Relaxed structures: R-3m Sb2Te3(0001) on Ama2 Sr2SnS4(100)

10 cells of Sb2Te3(0001) on 4 of Sr2SnS4(100), with [10-10] along [001]; the film is strained by −1.9% and −3.5% in the plane and +2.9% along its normal. The learned potential PET-MAD placed the film on the substrate, for up to three pairs of terminations. DFT then relaxed up to 6 Å on each side of the interface, with the rest of the substrate held and the rest of the film rigid, and the same atoms of each slab alone.

The interface (64 S, 60 Sb, 16 Sn, 32 Sr and 90 Te atoms), relaxed in r2SCAN+rVV10:
262
Lattice="4.1895 5.9473 0 -16.8848 11.8945 0 0 0 64" pbc="T T F"
Sr -4.183 11.736 6.62
Sr -12.625 17.683 6.62
S 1.395 6.453 6.797
S -7.047 12.401 6.797
S -5.47 6.173 6.91
S -13.912 12.12 6.91
S -2.026 7.355 8.454
S -10.468 13.302 8.454
Sn -4.41 7.521 8.593
Sn -12.853 13.468 8.593
S 0.215 1.629 8.738
Sn -2.212 1.814 8.714
S -2.569 4.146 8.687
S -8.227 7.576 8.738
Sn -10.654 7.761 8.714
S -4.806 9.914 8.723
S -11.011 10.093 8.687
S -13.248 15.861 8.723
Sr 0.517 4.479 8.866
Sr -7.926 10.427 8.866
Sr -5.493 4.103 9.121
Sr -13.935 10.05 9.121
S -5.092 6.593 10.728
S 1.191 6.664 10.721
S -13.535 12.54 10.728
S -7.251 12.611 10.721
Sr 0.012 0.019 11.192
Sr -8.43 5.966 11.192
Sr -2.135 6.019 11.156
Sr -10.577 11.966 11.156
S -0.506 3.337 11.753
S -8.948 9.284 11.753
S -2.632 9.284 11.753
S -11.075 15.231 11.753
Sr -2.451 2.074 13.703
Sn -5.993 4.462 13.703
Sn 0.323 4.462 13.703
S -3.642 4.895 13.703
S 2.674 4.895 13.703
S -7.079 6.631 13.703
S -0.763 6.631 13.703
Sr -10.893 8.021 13.703
Sr -4.577 8.021 13.703
Sn -14.435 10.409 13.703
Sn -8.119 10.409 13.703
S -12.084 10.842 13.703
S -5.769 10.842 13.703
S -15.521 12.579 13.703
S -9.205 12.579 13.703
Sr -13.019 13.969 13.703
S -0.506 3.337 15.653
S -8.948 9.284 15.653
S -2.632 9.284 15.653
S -11.075 15.231 15.653
Sr -2.129 5.944 16.202
Sr 4.187 5.943 16.202
Sr -10.571 11.891 16.202
Sr -4.255 11.891 16.202
S -5.13 6.594 16.75
S 1.186 6.594 16.75
S -13.573 12.541 16.75
S -7.257 12.541 16.75
S 0.185 1.514 18.7
Sn -2.224 1.807 18.7
S -2.607 4.166 18.7
Sr -5.664 4.338 18.7
Sr 0.652 4.338 18.7
S -8.257 7.461 18.7
S -1.941 7.461 18.7
Sn -10.666 7.754 18.7
Sn -4.35 7.754 18.7
S -11.049 10.113 18.7
S -4.733 10.113 18.7
Sr -14.107 10.285 18.7
Sr -7.791 10.285 18.7
S -10.384 13.409 18.7
Sn -12.793 13.701 18.7
S -13.175 16.06 18.7
S -5.133 6.574 20.64
S -13.603 12.516 20.638
S -7.229 12.53 20.646
S 1.218 6.591 20.656
Sr -8.352 5.979 21.233
Sr -2.097 5.963 21.212
Sr -10.564 11.896 21.216
Sr -16.803 11.933 21.267
S -8.875 9.294 21.641
S -2.599 9.335 21.644
S -0.395 3.353 21.694
S -11.148 15.241 21.657
Sr -4.774 8.086 23.285
Sr -13.354 14.076 23.263
Sr -2.324 2.046 23.527
Sr -10.719 7.89 23.506
Sn -8.083 10.396 23.635
S -12.245 10.556 23.561
Sn 0.337 4.503 23.694
S -3.751 4.834 23.684
S -0.686 6.703 23.694
S -5.763 10.849 23.71
S -9.121 12.592 23.695
Sn -6.135 4.394 23.75
S 2.654 4.97 23.783
Sn -10.437 16.149 23.784
S -7.122 6.565 23.94
S -15.544 12.396 24.032
S -2.829 8.905 25.455
S -9.084 9.352 25.547
S -11.371 14.688 25.462
S -0.692 3.448 25.589
Sr -10.857 11.728 25.754
Sr -2.255 5.968 25.919
Te -0.177 1.437 28.421
Te -6.953 6.236 28.432
Te -6.531 10.396 28.441
Te -13.62 11.016 28.439
Te -13.313 15.159 28.411
Te -3.577 3.875 28.473
Te 0.252 5.685 28.475
Te -10.342 8.627 28.534
Te -3.191 8.011 28.578
Te -9.813 12.842 28.64
Sb 1.23 3.409 30.167
Sb 1.657 7.611 30.215
Sb -5.605 8.197 30.23
Sb -1.756 10.064 30.236
Sb -8.865 10.587 30.248
Sb -5.144 12.337 30.195
Sb -12.33 13.015 30.209
Sb -11.931 17.147 30.175
Sb -2.153 5.854 30.288
Sb -12.62 8.919 30.341
Te 2.612 5.429 32.199
Te -4.559 6.03 32.248
Te -14.705 13.164 32.227
Te -1.171 3.639 32.315
Te -0.765 7.817 32.262
Te -7.946 8.389 32.303
Te -4.155 10.181 32.264
Te -11.291 10.831 32.278
Te -7.519 12.582 32.269
Te -10.917 14.955 32.321
Sb -0.196 1.461 34.301
Sb -3.573 3.84 34.301
Sb 0.21 5.624 34.301
Sb -6.95 6.219 34.301
Sb -3.167 8.003 34.301
Sb -10.327 8.598 34.301
Sb -6.544 10.382 34.301
Sb -13.704 10.976 34.301
Sb -9.921 12.761 34.301
Sb -13.298 15.14 34.301
Te 1.193 3.435 36.052
Te -2.184 5.814 36.052
Te 1.599 7.598 36.052
Te -5.561 8.192 36.052
Te -1.777 9.977 36.052
Te -8.938 10.571 36.052
Te -5.154 12.355 36.052
Te -12.315 12.95 36.052
Te -8.531 14.734 36.052
Te -11.908 17.113 36.052
Te -1.172 3.661 39.164
Te 2.611 5.445 39.164
Te -4.549 6.04 39.164
Te -0.766 7.824 39.164
Te -7.926 8.419 39.164
Te -4.143 10.203 39.164
Te -11.303 10.798 39.164
Te -7.52 12.582 39.164
Te -14.68 13.177 39.164
Te -10.897 14.961 39.164
Sb -0.186 1.473 40.912
Sb -3.563 3.852 40.912
Sb 0.22 5.636 40.912
Sb -6.94 6.23 40.912
Sb -3.157 8.015 40.912
Sb -10.317 8.609 40.912
Sb -6.534 10.394 40.912
Sb -13.694 10.988 40.912
Sb -9.911 12.773 40.912
Sb -13.288 15.151 40.912
Te 1.204 3.448 42.944
Te -2.173 5.827 42.944
Te 1.61 7.611 42.944
Te -5.55 8.206 42.944
Te -1.767 9.99 42.944
Te -8.927 10.585 42.944
Te -5.144 12.369 42.944
Te -12.304 12.964 42.944
Te -8.521 14.748 42.944
Te -11.898 17.127 42.944
Sb -1.186 3.641 44.977
Sb 2.597 5.426 44.977
Sb -4.563 6.02 44.977
Sb -0.78 7.805 44.977
Sb -7.94 8.399 44.977
Sb -4.157 10.184 44.977
Sb -11.317 10.778 44.977
Sb -7.534 12.562 44.977
Sb -14.694 13.157 44.977
Sb -10.911 14.941 44.977
Te -0.203 1.452 46.728
Te -3.58 3.831 46.728
Te 0.203 5.615 46.728
Te -6.957 6.21 46.728
Te -3.174 7.994 46.728
Te -10.334 8.589 46.728
Te -6.551 10.373 46.728
Te -13.711 10.968 46.728
Te -9.928 12.752 46.728
Te -13.305 15.131 46.728
Te 1.215 3.463 49.84
Te -2.162 5.842 49.84
Te 1.621 7.626 49.84
Te -5.539 8.221 49.84
Te -1.756 10.005 49.84
Te -8.916 10.6 49.84
Te -5.133 12.384 49.84
Te -12.293 12.979 49.84
Te -8.51 14.763 49.84
Te -11.887 17.142 49.84
Sb -1.176 3.653 51.588
Sb 2.607 5.438 51.588
Sb -4.553 6.032 51.588
Sb -0.77 7.816 51.588
Sb -7.93 8.411 51.588
Sb -4.147 10.195 51.588
Sb -11.307 10.79 51.588
Sb -7.524 12.574 51.588
Sb -14.684 13.169 51.588
Sb -10.901 14.953 51.588
Te -0.197 1.46 53.612
Te -3.573 3.839 53.612
Te 0.21 5.623 53.612
Te -6.95 6.218 53.612
Te -3.167 8.002 53.612
Te -10.327 8.597 53.612
Te -6.544 10.381 53.612
Te -13.704 10.976 53.612
Te -9.921 12.76 53.612
Te -13.298 15.139 53.612
Sb 1.194 3.432 55.641
Sb -2.182 5.811 55.641
Sb 1.601 7.595 55.641
Sb -5.559 8.19 55.641
Sb -1.776 9.974 55.641
Sb -8.936 10.569 55.641
Sb -5.153 12.353 55.641
Sb -12.313 12.948 55.641
Sb -8.53 14.732 55.641
Sb -11.907 17.111 55.641
Te -1.202 3.615 57.384
Te 2.581 5.399 57.384
Te -4.579 5.994 57.384
Te -0.796 7.778 57.384
Te -7.957 8.373 57.384
Te -4.173 10.157 57.384
Te -11.333 10.752 57.384
Te -7.55 12.536 57.384
Te -14.71 13.13 57.384
Te -10.927 14.915 57.384

The strained slab of R-3m Sb2Te3(0001) alone (60 Sb and 90 Te atoms), relaxed in r2SCAN+rVV10:
150
Lattice="4.1895 5.9473 0 -16.8848 11.8945 0 0 0 43.2" pbc="T T F"
Te -0.17 1.495 7.161
Te -3.548 3.874 7.16
Te 0.235 5.658 7.16
Te -6.924 6.253 7.161
Te -3.141 8.037 7.162
Te -10.303 8.632 7.162
Te -6.519 10.416 7.161
Te -13.68 11.012 7.16
Te -9.897 12.795 7.162
Te -13.273 15.174 7.161
Sb 1.221 3.468 8.903
Sb -2.156 5.846 8.902
Sb 1.627 7.631 8.902
Sb -5.531 8.224 8.903
Sb -1.749 10.009 8.903
Sb -8.911 10.604 8.903
Sb -5.126 12.389 8.903
Sb -12.288 12.984 8.903
Sb -8.505 14.768 8.903
Sb -11.881 17.145 8.903
Te -1.181 3.655 10.931
Te 2.603 5.439 10.931
Te -4.556 6.033 10.932
Te -0.774 7.816 10.931
Te -7.934 8.412 10.931
Te -4.151 10.195 10.931
Te -11.312 10.791 10.931
Te -7.528 12.576 10.931
Te -14.69 13.17 10.931
Te -10.906 14.954 10.932
Sb -0.199 1.458 12.957
Sb -3.576 3.837 12.957
Sb 0.207 5.621 12.957
Sb -6.953 6.216 12.957
Sb -3.17 8 12.957
Sb -10.33 8.595 12.957
Sb -6.547 10.379 12.957
Sb -13.707 10.973 12.957
Sb -9.924 12.758 12.957
Sb -13.301 15.136 12.957
Te 1.19 3.431 14.708
Te -2.187 5.81 14.708
Te 1.596 7.595 14.708
Te -5.564 8.189 14.708
Te -1.781 9.973 14.708
Te -8.941 10.568 14.708
Te -5.158 12.352 14.708
Te -12.318 12.947 14.708
Te -8.535 14.731 14.708
Te -11.912 17.11 14.708
Te -1.175 3.658 17.819
Te 2.608 5.442 17.819
Te -4.552 6.037 17.819
Te -0.769 7.821 17.819
Te -7.929 8.416 17.819
Te -4.146 10.2 17.819
Te -11.306 10.795 17.819
Te -7.523 12.579 17.819
Te -14.683 13.174 17.819
Te -10.9 14.958 17.819
Sb -0.189 1.47 19.568
Sb -3.566 3.849 19.568
Sb 0.217 5.633 19.568
Sb -6.943 6.227 19.568
Sb -3.16 8.012 19.568
Sb -10.32 8.606 19.568
Sb -6.537 10.39 19.568
Sb -13.697 10.985 19.568
Sb -9.914 12.769 19.568
Sb -13.291 15.148 19.568
Te 1.2 3.445 21.6
Te -2.177 5.824 21.6
Te 1.606 7.608 21.6
Te -5.554 8.203 21.6
Te -1.77 9.987 21.6
Te -8.931 10.582 21.6
Te -5.147 12.366 21.6
Te -12.308 12.961 21.6
Te -8.524 14.745 21.6
Te -11.901 17.124 21.6
Sb -1.19 3.638 23.633
Sb 2.594 5.423 23.633
Sb -4.567 6.017 23.633
Sb -0.783 7.801 23.633
Sb -7.944 8.396 23.633
Sb -4.16 10.18 23.633
Sb -11.321 10.775 23.633
Sb -7.537 12.559 23.633
Sb -14.698 13.154 23.633
Sb -10.914 14.938 23.633
Te -0.207 1.449 25.384
Te -3.584 3.828 25.384
Te 0.2 5.612 25.384
Te -6.961 6.207 25.384
Te -3.177 7.991 25.384
Te -10.338 8.586 25.384
Te -6.554 10.37 25.384
Te -13.714 10.965 25.384
Te -9.931 12.749 25.384
Te -13.308 15.128 25.384
Te 1.211 3.46 28.495
Te -2.166 5.839 28.495
Te 1.617 7.623 28.495
Te -5.543 8.218 28.495
Te -1.759 10.002 28.495
Te -8.92 10.597 28.495
Te -5.136 12.381 28.495
Te -12.297 12.976 28.495
Te -8.513 14.76 28.495
Te -11.89 17.139 28.495
Sb -1.18 3.65 30.244
Sb 2.603 5.434 30.244
Sb -4.557 6.029 30.244
Sb -0.773 7.813 30.244
Sb -7.934 8.408 30.244
Sb -4.15 10.192 30.244
Sb -11.311 10.787 30.244
Sb -7.527 12.571 30.244
Sb -14.688 13.166 30.244
Sb -10.904 14.95 30.244
Te -0.2 1.457 32.267
Te -3.577 3.836 32.267
Te 0.206 5.62 32.267
Te -6.954 6.215 32.267
Te -3.171 7.999 32.267
Te -10.331 8.594 32.267
Te -6.548 10.378 32.267
Te -13.708 10.973 32.267
Te -9.925 12.757 32.267
Te -13.301 15.136 32.267
Sb 1.191 3.429 34.297
Sb -2.186 5.808 34.297
Sb 1.597 7.592 34.297
Sb -5.563 8.187 34.297
Sb -1.78 9.971 34.297
Sb -8.94 10.566 34.297
Sb -5.157 12.35 34.297
Sb -12.317 12.945 34.297
Sb -8.533 14.729 34.297
Sb -11.91 17.108 34.297
Te -1.206 3.612 36.04
Te 2.577 5.396 36.04
Te -4.583 5.991 36.04
Te -0.8 7.775 36.04
Te -7.96 8.37 36.04
Te -4.177 10.154 36.04
Te -11.337 10.748 36.04
Te -7.554 12.533 36.04
Te -14.714 13.127 36.04
Te -10.93 14.912 36.04
